Relaxed structures: MoRe on amorphous HfO2

The learned potential PET-MAD made the oxide and the electrode by melting and quenching. DFT then relaxed the atoms toward forces of 0.1 eV/Å.

A periodic stack of oxide and electrode (Hf42Mo40O84Re40), relaxed in r2SCAN:
206
Lattice="10.5 0 0 0 10.5 0 0 0 26.4772" pbc="T T T"
O 3.111 0.626 0.088
Hf 4.397 9.599 0.108
Hf 1.143 0.919 0.332
Hf 10.343 8.363 0.329
Hf 2.205 4.387 0.378
Hf 7.674 0.727 0.637
O 7.748 4.794 0.617
O 9.619 1.867 0.784
O 5.792 1.687 0.928
O 0.007 4.44 1.188
O 8.849 9.637 1.225
O 1.31 7.41 1.398
O 0.963 9.804 1.418
O 6.647 6.93 1.549
O 6.301 9.76 1.592
O 9.379 7.115 1.738
O 1.479 2.248 1.888
O 5.494 4.253 1.883
O 3.864 8.944 1.969
O 2.307 5.18 2.119
Hf 7.802 8.305 2.419
Hf 9.904 2.983 2.607
Hf 7.248 5.13 2.61
Hf 0.529 5.963 2.639
O 7.663 2.877 2.7
Hf 5.328 2.396 2.752
Hf 2.075 8.848 2.888
O 3.9 0.926 3.013
O 9.197 4.794 3.354
Hf 5.106 9.822 3.547
Hf 2.268 2.017 3.793
O 1.438 0.046 3.939
O 6.307 1.081 3.895
O 7.693 6.688 3.915
O 9.464 1.633 4.011
O 3.91 3.243 4.02
O 0.886 3.607 3.996
O 1.084 7.449 3.965
O 6.961 9.064 4.045
O 6.693 4.341 4.543
O 3.64 8.732 4.455
Hf 7.587 2.332 4.846
O 9.556 9.103 4.817
Hf 10.387 0.386 5.317
Hf 8.39 5.538 5.445
O 10.446 5.707 5.508
O 1.443 1.861 5.734
Hf 4.703 4.269 5.661
Hf 0.264 7.716 5.853
O 5.527 9.657 5.88
O 8.294 0.649 5.968
O 5.804 2.523 6.017
Hf 7.641 9.199 5.958
O 9.004 3.543 6.079
O 5.087 6.257 6.103
Hf 0.726 3.84 6.183
O 2.72 4.308 6.221
O 8.66 7.403 6.401
O 2.211 7.597 6.447
Hf 4.155 8.036 6.413
O 0.652 9.7 6.885
Mo 1.292 1.2 7.792
Mo 8.812 1.794 7.801
Re 5.711 10.274 7.839
Mo 5.993 2.884 7.972
Mo 6.033 5.462 8.01
Mo 8.482 4.463 8.25
Mo 2.886 4.06 8.319
Mo 1.681 8.013 8.416
Mo 8.845 6.968 8.487
Mo 9.984 9.746 8.688
Mo 6.59 8.299 8.997
Mo 0.745 5.803 9.265
Mo 3.872 9.554 9.261
Mo 4.005 6.505 9.432
Re 7.652 0.329 9.497
Re 10.433 2.217 9.623
Re 2.819 2.049 9.787
Re 5.239 1.318 9.982
Re 7.562 2.953 10.112
Re 4.866 3.973 10.064
Re 1.437 10.225 10.159
Mo 6.882 5.955 10.463
Re 10.274 7.834 10.732
Re 2.163 4.369 10.881
Mo 9.658 4.77 10.942
Mo 2.386 7.732 10.989
Re 5.12 8.12 11.148
Re 9.587 10.431 11.443
Re 7.654 8.713 11.592
Re 1.33 1.969 11.916
Mo 3.927 0.008 11.995
Re 6.689 1.043 12.01
Re 9.082 2.324 12.104
Mo 4.071 5.567 12.182
Mo 6.663 4.018 12.255
Re 4.254 2.582 12.37
Re 1.488 9.727 12.627
Re 8.721 6.417 12.665
Mo 1.015 6.219 12.896
Re 6.22 6.743 13.045
Mo 3.501 7.89 13.384
Re 9.87 8.545 13.445
Re 2.332 3.902 13.637
Re 5.852 9.337 13.585
Re 10.074 4.091 13.684
Mo 8.124 0.017 13.901
Mo 0.005 0.914 14.132
Re 2.611 1.252 14.191
Re 5.246 1.365 14.445
Mo 7.72 2.604 14.408
Mo 5.136 4.282 14.359
Re 7.591 5.263 14.785
Re 1.615 8.814 15.013
Re 2.579 5.95 15.131
Mo 7.741 7.833 15.25
Re 10.154 6.47 15.266
Re 5.128 6.99 15.317
Re 0.927 2.938 15.681
Mo 4.018 9.584 15.704
Mo 9.669 9.501 15.983
Re 3.514 3.021 16.065
Mo 6.757 10.253 16.247
Re 9.23 4.229 16.347
Re 9.043 1.528 16.506
Mo 6.428 3.029 16.643
Re 1.534 0.553 16.654
Re 4.68 5.14 16.945
Re 1.478 4.939 17.215
Re 4.585 1.054 17.265
Mo 3.33 7.601 17.32
Mo 0.813 7.898 17.325
Mo 7.064 5.925 17.357
Re 5.89 8.116 17.565
Mo 8.396 8.837 18.007
Mo 9.986 5.968 18.214
Mo 7.178 1.211 18.257
Mo 2.299 2.583 18.409
Mo 10.371 2.642 18.393
Mo 3.066 9.956 18.452
Mo 0.054 10.493 18.583
O 7.572 5.256 19.243
O 9.423 3.272 20.115
Hf 7.103 6.967 20.209
O 2.893 2.527 20.309
O 10.287 6.107 20.259
O 8.628 8.358 20.277
O 7.299 1.396 20.363
Hf 7.429 3.607 20.492
Hf 0.371 8.084 20.502
O 3.632 10.374 20.531
O 5.198 6.78 20.553
O 10.49 10.211 20.641
O 2.302 8.129 20.764
O 6.097 9.483 20.753
Hf 1.842 0.845 20.989
O 5.47 3.167 20.969
Hf 5.287 1.015 21.054
Hf 4.265 8.373 21.079
Hf 0.232 4.391 21.226
Hf 8.142 10.12 21.254
O 2.092 4.843 21.702
O 7.542 5.561 21.691
Hf 3.719 3.677 21.952
O 0.792 2.332 22.052
O 3.901 1.642 22.542
O 7.645 3.26 22.55
O 0.059 8.063 22.551
O 6.48 0.461 22.708
O 8.997 0.686 22.783
O 8.024 8.72 22.81
O 1.686 10.351 22.848
O 4.732 5.323 22.91
O 10.301 5.333 22.925
O 4.751 8.466 23.051
O 2.594 7.015 23.323
Hf 6.603 4.897 23.39
Hf 0.255 1.191 23.611
Hf 9.132 7.088 23.675
O 2.917 3.628 23.799
Hf 1.684 5.261 23.847
Hf 7.572 1.792 23.945
O 6.803 6.938 23.919
Hf 1.556 8.641 23.985
Hf 6.428 9.221 23.994
O 5.701 2.94 24.345
O 9.497 2.481 24.482
Hf 4.295 6.89 24.495
Hf 3.701 1.835 24.728
O 8.367 5.24 24.731
O 4.96 0.168 24.887
O 1.622 1.811 25.009
O 0.38 7.244 24.962
O 7.548 0.059 25.263
O 0.393 9.961 25.294
O 0.726 4.351 25.373
O 3.117 8.524 25.377
O 5.611 5.388 25.455
O 2.924 5.739 25.55
O 8.589 7.888 25.543
O 5.649 8.134 25.696
O 7.585 2.575 25.933
Hf 9.341 3.845 25.978
Hf 7.164 6.587 26.073
O 3.808 3.198 26.36
Hf 5.854 3.582 26.42

A periodic stack of oxide and electrode (Hf42Mo40O84Re40), relaxed in r2SCAN:
206
Lattice="10.5 0 0 0 10.5 0 0 0 26.9817" pbc="T T T"
Hf 3.025 2.579 0.002
O 4.076 4.378 0.039
O 8.865 3.712 0.074
Hf 2.724 8.083 0.171
Hf 6.91 3.052 0.462
O 9.857 6.13 0.747
Hf 5.358 0.205 0.833
O 4.348 7.036 0.814
Hf 6.319 6.898 1.037
O 1.154 9.001 1.099
O 6.649 9.045 1.07
O 4.948 2.228 1.333
O 1.902 6.503 1.325
O 3.812 9.528 1.342
O 1.952 1.34 1.352
Hf 0.219 4.312 1.365
O 9.256 8.903 1.403
Hf 0.152 0.22 1.715
O 2.152 3.811 1.754
Hf 3.584 5.375 1.996
Hf 0.17 7.478 2.178
O 10.264 2.608 2.32
O 5.665 5.403 2.329
O 7.162 2.982 2.485
O 7.647 6.988 2.524
O 8.746 0.41 2.745
O 5.803 0.294 2.811
Hf 7.664 9.108 3.033
O 0.275 5.583 3.155
Hf 2.068 2.225 3.277
Hf 3.941 9.549 3.422
Hf 5.418 2.28 3.533
O 2.252 8.368 3.482
O 0.941 0.44 3.645
O 3.726 3.486 3.562
Hf 8.716 2.223 3.735
O 3.356 6.032 3.842
O 5.548 8.409 3.751
Hf 7.093 5.415 3.896
O 9.525 8.239 3.854
O 3.657 1.012 3.985
O 8.73 4.25 4.263
O 1.038 3.115 4.708
O 6.945 1.759 4.813
O 5.767 4.235 4.754
Hf 0.169 4.845 5.034
O 7.545 9.438 5.054
O 7.208 6.846 5.236
Hf 2.507 7.455 5.241
O 9.406 1.359 5.407
Hf 3.866 4.597 5.413
Hf 0.402 10.394 5.541
O 3.756 9.154 5.56
O 1.891 5.551 5.803
O 0.721 8.357 5.807
Hf 9.002 7.929 5.886
Hf 5.793 8.319 5.917
O 4.387 6.611 6.057
O 3.998 2.649 6.26
O 9.57 6.024 6.288
Hf 7.678 0.683 6.413
O 1.771 0.599 6.606
O 5.753 10.399 6.677
Hf 3.753 0.698 6.781
O 9.319 9.839 6.848
O 7.443 8.245 7.37
Mo 4.531 6.165 8.075
Mo 4.701 3.2 8.18
Mo 9.111 5.526 8.281
Mo 7.129 2.893 8.639
Mo 8.724 9.373 8.829
Mo 5.63 0.275 8.925
Mo 6.167 7.802 8.927
Mo 0.6 3.36 9.212
Mo 0.646 0.568 9.495
Re 0.581 5.86 9.749
Mo 3.063 1.487 9.792
Mo 3.746 9.317 9.756
Re 3.213 4.067 9.853
Mo 6.066 5.177 9.855
Re 8.398 1.235 10.015
Re 0.007 8.372 10.072
Mo 3.384 6.774 10.235
Mo 8.763 3.982 10.269
Re 8.303 6.74 10.269
Mo 6.834 9.627 10.836
Mo 5.679 2.387 11
Re 0.55 2.358 11.442
Re 5.876 7.295 11.628
Re 1.674 10.336 11.713
Re 4.568 0.158 11.838
Re 9.521 10.299 11.868
Mo 2.009 4.806 11.98
Re 1.159 7.43 12.023
Re 4.574 4.993 12.063
Re 9.964 5.351 12.168
Mo 3.197 2.332 12.463
Re 8.741 7.985 12.544
Re 8.799 2.803 12.647
Mo 3.607 8.331 12.63
Re 7.117 0.956 12.74
Mo 7.483 5.521 12.795
Mo 6.103 3.478 13.531
Re 6.256 9.051 13.543
Re 0.228 1.101 13.807
Mo 0.7 3.753 13.932
Re 0.592 8.962 13.982
Mo 2.444 6.479 14.102
Re 5.275 6.44 14.179
Re 2.738 10.439 14.165
Re 10.167 6.549 14.414
Re 3.669 4.14 14.541
Re 8.671 9.948 14.514
Mo 5.078 1.147 14.588
Re 8.74 4.391 14.908
Re 7.691 7.263 15.006
Re 2.219 2.165 15.242
Re 4.271 8.595 15.19
Mo 7.64 1.936 15.312
Mo 6.309 4.67 15.848
Re 10.155 2.536 16.228
Mo 1.012 5.208 16.239
Re 1.865 8.272 16.239
Mo 6.328 9.804 16.156
Re 0.631 0.111 16.274
Re 9.773 8.321 16.407
Mo 3.575 5.965 16.581
Re 3.687 0.482 16.764
Re 4.067 3.115 16.947
Re 8.612 0.292 17.133
Re 8.752 6.024 17.149
Re 5.951 6.993 17.107
Mo 6.129 1.875 17.604
Re 1.748 2.207 17.809
Mo 8.229 3.557 17.797
Mo 4.017 8.435 17.895
Mo 7.826 8.338 18.151
Mo 1.254 6.878 18.319
Re 0.077 4.199 18.362
Mo 5.608 4.739 18.392
Re 2.639 4.684 18.64
Mo 5.799 10.14 18.629
Mo 2.226 10.192 18.693
Mo 9.981 1.428 18.837
Mo 0.024 9.193 18.789
O 6.769 3.178 19.328
Mo 4.113 6.576 19.515
Hf 9.09 6.196 20.066
O 0.325 7.461 20.163
O 8.021 7.957 20.161
O 2.742 0.488 20.48
Hf 1.661 2.217 20.575
O 5.891 10.208 20.658
O 10.23 1.833 20.933
O 2.315 4.07 21.138
O 4.752 2.514 21.334
Hf 6.395 3.783 21.262
Hf 1.627 6.128 21.273
O 7.704 5.366 21.416
O 3.507 6.992 21.51
Hf 4.35 0.512 21.654
Hf 7.39 9.166 21.665
O 10.237 5.473 21.771
O 9.388 9.884 21.851
O 7.925 3.011 22.35
Hf 9.187 1.322 22.638
O 2.58 1.763 22.715
Hf 3.482 3.559 22.735
O 7.305 0.443 22.805
O 5.861 8.353 22.756
O 3.384 9.606 22.846
Hf 8.927 4.709 23.038
O 1.308 7.762 22.998
O 5.311 4.356 23.079
O 8.412 7.904 23.121
O 2.397 5.404 23.199
Hf 3.343 7.694 23.475
Hf 10.217 8.895 23.461
O 4.861 1.075 23.628
O 10.197 3.146 23.724
O 0.199 0.396 23.873
Hf 6.783 7.626 24.33
O 7.489 5.537 24.384
Hf 3.129 0.405 24.491
Hf 6.58 1.03 24.692
O 8.533 1.457 24.72
O 10.063 5.565 24.728
O 4.944 6.708 24.684
O 3.302 3.7 24.826
Hf 1.537 5.098 24.968
Hf 5.189 4.701 25.192
O 3.095 9.06 25.331
O 6.74 9.541 25.251
Hf 10.415 1.915 25.383
O 9.636 8.825 25.351
O 6.218 2.969 25.465
O 1.869 1.488 25.598
O 2.277 6.714 25.605
O 4.293 0.992 26.168
Hf 8.646 5.608 26.176
O 7.63 7.38 26.387
O 0.996 3.692 26.454
Hf 8.382 9.572 26.65
O 9.826 0.673 26.925
O 7.099 1.013 26.941
O 6.652 5.105 26.875

A periodic stack of oxide and electrode (Hf42Mo40O84Re40), relaxed in r2SCAN:
206
Lattice="10.5 0 0 0 10.5 0 0 0 25.8667" pbc="T T T"
O 9.159 0.515 0.194
O 0.499 9.113 0.246
Hf 0.97 0.598 0.27
O 2.828 7.59 0.31
O 7.273 9.246 0.255
Hf 7.596 3.655 0.533
Hf 4.677 5.617 0.456
O 9.184 7.401 0.537
O 6.78 5.471 0.802
Hf 3.655 2.717 1.038
O 4.761 0.815 1.12
Hf 0.858 7.339 1.135
Hf 7.252 7.44 1.197
O 7.008 1.66 1.266
O 5.199 7.376 1.355
O 1.63 3.132 1.488
Hf 3.931 9.098 1.566
O 2.357 10.35 1.658
O 4.214 4.529 2.034
O 8.887 3.316 2.06
O 0.196 0.691 2.195
Hf 8.824 1.284 2.224
O 0.696 5.75 2.49
O 2.408 8.069 2.895
Hf 5.707 1.043 3.011
O 4.003 2.269 3.039
O 7.463 7.892 3.075
O 10.318 8.275 3.06
O 7.593 0.029 3.172
O 4.817 9.668 3.261
O 6.429 3.022 3.408
Hf 1.045 3.736 3.359
Hf 1.214 9.913 3.456
O 8.012 5.56 3.56
Hf 4.689 4.045 4.013
O 4.761 6.189 4.043
Hf 9.87 6.441 4.002
O 9.08 1.94 4.207
O 1.356 2.034 4.244
O 2.619 4.615 4.178
Hf 8.063 3.691 4.396
Hf 2.771 6.69 4.367
Hf 8.353 9.207 4.533
O 10.046 4.415 4.551
Hf 6.641 6.707 4.674
O 10.168 10.181 4.811
O 2.676 10.33 4.806
O 5.682 0.883 5.041
O 6.388 4.705 5.32
O 0.936 6.626 5.285
O 6.359 8.61 5.271
O 8.666 7.363 5.386
Hf 4.613 9.651 5.521
O 4.141 3.026 5.745
O 3.429 7.969 5.7
Hf 2.518 1.65 5.806
Hf 9.484 1.265 6.07
O 7.838 2.633 6.319
O 8.138 10.298 6.285
O 3.999 0.664 6.938
O 0.822 1.295 6.873
Hf 5.782 1.85 6.897
Mo 1.125 5.774 7.163
Mo 3.138 4.279 7.268
Mo 6.418 4.826 7.363
Mo 3.207 7.616 7.675
Mo 1.055 3.005 8.024
Re 7.429 9.515 7.962
Mo 8.28 7.157 8.318
Mo 8.184 3.207 8.445
Mo 5.228 6.465 8.646
Re 5.035 9.242 8.578
Re 3.795 1.173 9.04
Re 5.206 3.587 9.116
Re 0.933 7.244 9.186
Mo 10.117 4.689 9.358
Mo 6.576 0.902 9.533
Re 2.751 5.346 9.467
Re 2.476 9.411 9.602
Mo 0.639 0.629 9.874
Re 7.456 5.276 9.887
Mo 8.913 9.612 9.994
Re 2.333 2.855 10.121
Re 6.548 8.111 10.448
Mo 9.139 2.031 10.464
Re 9.189 7.107 10.695
Mo 3.456 7.51 10.946
Re 4.622 10.033 11.04
Mo 5.133 5.443 11.055
Re 6.956 3.186 11.316
Re 0.895 5.723 11.399
Re 4.627 2.201 11.485
Re 0.831 8.51 11.565
Re 7.189 0.461 11.907
Re 0.677 2.804 11.999
Re 9.15 4.557 12.034
Mo 2.247 0.36 12.099
Re 2.952 4.484 12.186
Re 9.919 0.337 12.344
Re 7.241 6.263 12.572
Mo 8.591 8.704 12.675
Re 5.868 8.473 12.927
Re 3.24 8.698 13.274
Re 5.257 4.523 13.416
Re 4.716 0.322 13.508
Re 8.754 2.4 13.524
Mo 1.957 6.558 13.559
Re 9.804 6.57 13.612
Mo 3.032 2.438 13.686
Re 6.234 2.377 13.853
Mo 0.58 4.27 14.22
Mo 0.561 9.134 14.154
Re 0.685 1.358 14.342
Mo 7.107 10.448 14.486
Mo 7.91 4.81 14.693
Re 5.336 6.683 14.678
Re 3.301 4.727 15.074
Mo 7.832 8.025 15.118
Mo 2.686 0.011 15.335
Re 9.365 0.085 15.71
Re 2.721 7.598 15.665
Mo 5.008 8.991 15.824
Mo 4.837 1.696 15.901
Re 9.903 2.913 16.128
Re 7.509 2.241 16.168
Re 5.772 4.248 16.204
Re 2.079 2.625 16.282
Mo 9.433 5.912 16.548
Re 0.311 8.243 16.553
Re 1.339 5.469 16.654
Mo 4.155 6.272 17.22
Mo 6.985 6.501 17.159
Mo 6.858 10.454 17.178
Mo 0.748 0.614 17.322
Mo 3.782 3.595 17.695
Mo 8.651 8.595 17.741
Mo 2.889 8.953 17.785
Mo 4.113 0.544 17.87
Mo 8.046 4.03 18.026
Mo 8.809 1.204 18.314
Mo 0.152 3.844 18.265
Mo 5.678 8.325 18.302
O 3.768 5.188 19.146
O 4.005 2.186 19.305
O 0.417 0.592 19.395
Hf 1.976 6.115 19.405
Hf 5.672 5.536 19.646
O 2.575 8.032 19.621
O 6.609 3.583 19.741
O 8.966 8.694 19.679
Hf 0.652 9.069 19.764
O 1.202 3.114 19.909
O 9.291 4.391 19.966
O 8.044 1.109 20.22
Hf 2.225 1.367 20.198
Hf 5.876 1.467 20.177
O 5.236 7.566 20.165
Hf 8.864 6.669 20.337
O 0.335 7.041 20.354
Hf 4.223 9.191 20.872
O 6.128 10.076 20.936
O 7.175 5.708 21.035
O 2.103 9.778 21.198
O 2.038 5.18 21.266
O 4.021 0.859 21.446
Hf 8.117 9.838 21.442
Hf 7.864 3.813 21.462
O 10.154 9.655 21.588
Hf 0.539 3.809 21.71
O 4.757 5.55 21.8
O 7.817 7.869 21.764
O 6.472 2.395 21.982
O 1.647 1.999 22.123
O 9.501 5.366 22.271
O 9.375 2.676 22.376
Hf 6.275 6.73 22.691
O 4.953 8.372 22.692
Hf 1.023 9.055 22.919
Hf 3.114 5.335 22.963
O 2.3 7.322 23.149
O 3.856 3.365 23.219
Hf 3.184 1.375 23.346
O 7.041 4.662 23.285
O 1.3 4.297 23.54
O 8.122 10.324 23.501
Hf 5.771 3.141 23.715
O 10.07 7.906 23.762
O 2.684 9.902 23.829
Hf 9.238 1.556 24.031
O 0.173 0.017 24.111
O 5.123 1.183 24.07
Hf 9.245 6.067 24.186
O 4.673 6.295 24.307
O 7.528 7.085 24.343
Hf 3.737 8.216 24.344
O 7.448 2.242 24.756
Hf 9.126 9.122 25.135
O 0.131 2.326 25.228
O 2.633 1.706 25.346
O 9.116 4.388 25.322
Hf 1.037 4.114 25.537
O 0.568 6.051 25.479
O 4.799 9.384 25.55
Hf 6.215 0.436 25.586
O 3.005 4.559 25.621
O 5.401 3.532 25.782

A periodic stack of oxide and electrode (Hf42Mo40O84Re40), relaxed in r2SCAN:
206
Lattice="10.5 0 0 0 10.5 0 0 0 26.4713" pbc="T T T"
Hf 6.209 1.817 0.114
Hf 8.898 4.731 0.083
Hf 9.087 9.473 0.087
Hf 3.736 9.217 0.161
Hf 6.216 6.88 0.485
O 2.551 0.398 0.702
O 10.357 8.041 0.846
O 5.076 0.244 0.927
O 7.406 8.64 0.865
O 7.745 0.763 1.024
O 2.455 5.653 1.094
O 7.88 5.964 1.326
O 0.014 5.268 1.43
O 2.327 8.176 1.415
O 0.715 2.486 1.55
O 3.312 3.24 1.535
O 4.875 8.227 1.638
O 10.287 10.428 1.57
O 8.706 3.513 1.863
O 5.05 5.797 1.868
O 5.734 2.516 1.986
Hf 9.282 1.626 2.259
Hf 6.557 9.901 2.312
Hf 1.496 4.172 2.404
Hf 3.533 1.032 2.45
Hf 3.475 6.995 2.678
Hf 0.613 8.737 2.662
Hf 5.136 4.132 2.922
Hf 8.903 5.388 3.065
O 2.036 10.294 3.232
O 9.574 7.314 3.291
O 8.005 0.483 3.39
O 4.881 10.414 3.493
O 3.163 4.89 3.556
O 6.949 4.998 3.554
O 1.681 7.318 3.779
O 6.891 8.62 3.869
O 2.871 2.13 4.018
O 0.095 4.315 4.011
O 10.293 1.687 4.064
O 4.02 7.881 4.398
O 10.273 9.531 4.483
O 5.244 4.009 4.942
Hf 1.408 0.624 4.97
O 8.614 5.83 5.246
Hf 5.518 9.123 5.171
Hf 8.59 0.319 5.313
Hf 9.411 7.719 5.282
O 8.234 2.492 5.423
Hf 6.627 5.49 5.55
O 6.502 0.403 5.598
Hf 3.315 3.59 5.588
Hf 10.095 3.111 5.665
Hf 2.453 7.441 5.758
O 2.216 9.586 6.034
O 1.56 2.599 6.051
O 5.836 7.214 6.076
O 3.029 5.532 6.164
O 0.49 7.304 6.336
O 8.327 9.025 6.324
O 10.269 0.954 6.351
O 4.471 2.197 6.481
Hf 6.497 2.227 6.526
O 6.816 4.287 7.064
Mo 4.83 7.604 7.877
Re 2.729 9.35 7.991
Re 1.759 2.836 8.139
Mo 3.44 5.262 8.172
Mo 10.134 0.918 8.391
Mo 0.125 7.578 8.407
Mo 8.232 9.267 8.443
Mo 4.455 2.252 8.533
Mo 5.167 10.107 8.464
Re 7.547 1.183 8.809
Mo 5.992 4.63 8.913
Mo 8.945 6.061 9.151
Re 0.945 4.797 9.361
Mo 2.436 7.186 9.45
Re 2.704 0.81 9.502
Re 6.596 7.613 9.488
Re 8.763 3.259 9.724
Mo 0.652 9.613 10.012
Re 3.413 3.704 10.323
Re 0.612 2.208 10.407
Re 4.106 9.072 10.557
Re 6.389 2.687 10.651
Mo 4.562 6.234 10.83
Re 6.5 10.179 10.844
Re 8.648 8.349 10.908
Re 7.364 5.43 10.979
Mo 8.834 0.773 11.112
Re 0.219 6.92 11.181
Re 4.37 1.377 11.469
Re 10.104 4.455 11.558
Mo 2.198 5.346 11.965
Re 6.246 7.801 12.108
Re 2.429 8.062 12.088
Re 2.047 0.274 12.163
Re 1.845 2.849 12.52
Mo 10.432 9.18 12.749
Mo 7.954 3.469 12.81
Re 4.421 3.918 12.816
Re 8.852 6.562 13.005
Re 6.536 1.335 13.093
Mo 9.989 1.577 13.11
Mo 4.699 9.603 13.172
Re 6.304 5.457 13.318
Mo 7.763 9.62 13.367
Re 3.899 6.75 13.718
Re 3.853 1.645 14.085
Re 0.005 4.429 14.075
Mo 1.132 6.97 14.251
Re 2.38 9.549 14.437
Re 2.557 4.392 14.653
Re 6.396 7.744 14.76
Mo 1.34 1.864 14.934
Mo 6.151 3.021 15.061
Mo 10.377 10.061 15.113
Re 9.195 7.734 15.218
Re 8.115 5.234 15.281
Mo 5.342 0.027 15.639
Mo 9.115 2.779 15.57
Mo 5.185 5.393 15.748
Re 4.059 8.147 15.969
Mo 7.95 9.912 16.177
Re 3.872 2.799 16.472
Mo 0.054 5.505 16.475
Re 1.298 8.256 16.577
Mo 2.504 0.363 16.683
Mo 2.756 5.883 16.684
Mo 7.202 1.686 17.136
Mo 1.396 3.193 17.119
Re 7.147 7 17.107
Re 10.279 0.81 17.321
Re 6.583 4.257 17.538
Mo 9.477 8.173 17.745
Mo 4.967 1.262 18.214
Mo 9.492 3.025 18.165
Mo 6.528 9.276 18.171
Mo 3.842 9.405 18.178
Mo 8.804 5.558 18.296
Re 4.209 4.433 18.414
Mo 4.962 6.814 18.395
Mo 8.447 0.247 18.995
Hf 1.079 9.879 19.449
O 0.396 7.97 19.489
O 3.006 9.387 20.062
Hf 7.402 7.209 20.155
O 4.781 1.19 20.339
O 9.734 3.261 20.263
O 3.714 3.888 20.328
O 9.09 5.871 20.327
O 6.938 9.234 20.359
O 1.361 1.217 20.546
O 5.309 7.222 20.576
O 9.782 10.155 20.616
O 6.87 3.935 20.794
O 7.992 1.248 20.9
Hf 4.804 9.569 21.004
Hf 3.039 2.143 21.144
Hf 4.074 5.696 21.213
Hf 0.437 7.051 21.245
Hf 10.051 1.609 21.335
O 2.224 6.189 21.369
Hf 6.256 2.198 21.486
Hf 8.615 4.383 21.635
O 8.948 7.857 21.817
Hf 8.167 9.753 22.016
O 6.173 0.103 22.366
O 3.165 0.441 22.378
O 1.087 8.546 22.376
O 4.561 2.502 22.607
O 2.003 3.026 22.774
O 10.274 5.658 22.767
O 4.304 8.688 22.83
O 9.744 3.072 22.868
O 7.555 5.646 22.857
O 4.828 5.231 22.975
O 9.235 0.588 23.064
O 7.174 2.977 23.217
Hf 2.415 9.365 23.527
O 7.354 8.525 23.551
Hf 8.819 7.009 23.877
Hf 0.802 4.242 23.976
Hf 3.372 1.783 24.096
Hf 5.784 9.569 24.145
Hf 6.263 4.688 24.163
Hf 8.643 1.992 24.41
O 1.634 0.547 24.48
O 9.556 8.55 24.897
O 4.075 10.482 24.889
O 6.936 0.661 24.975
O 2.151 5.389 25.024
O 10.131 5.914 25.304
O 7.528 6.072 25.306
O 2.325 8.274 25.314
O 4.761 2.804 25.378
O 2.177 2.895 25.42
O 10.103 3.282 25.353
O 5.296 8.244 25.611
O 9.674 0.802 25.749
O 7.49 3.326 25.791
O 5.148 5.385 25.814
Hf 3.482 4.34 26.241
Hf 1.022 1.395 26.287
Hf 1.205 6.841 26.357
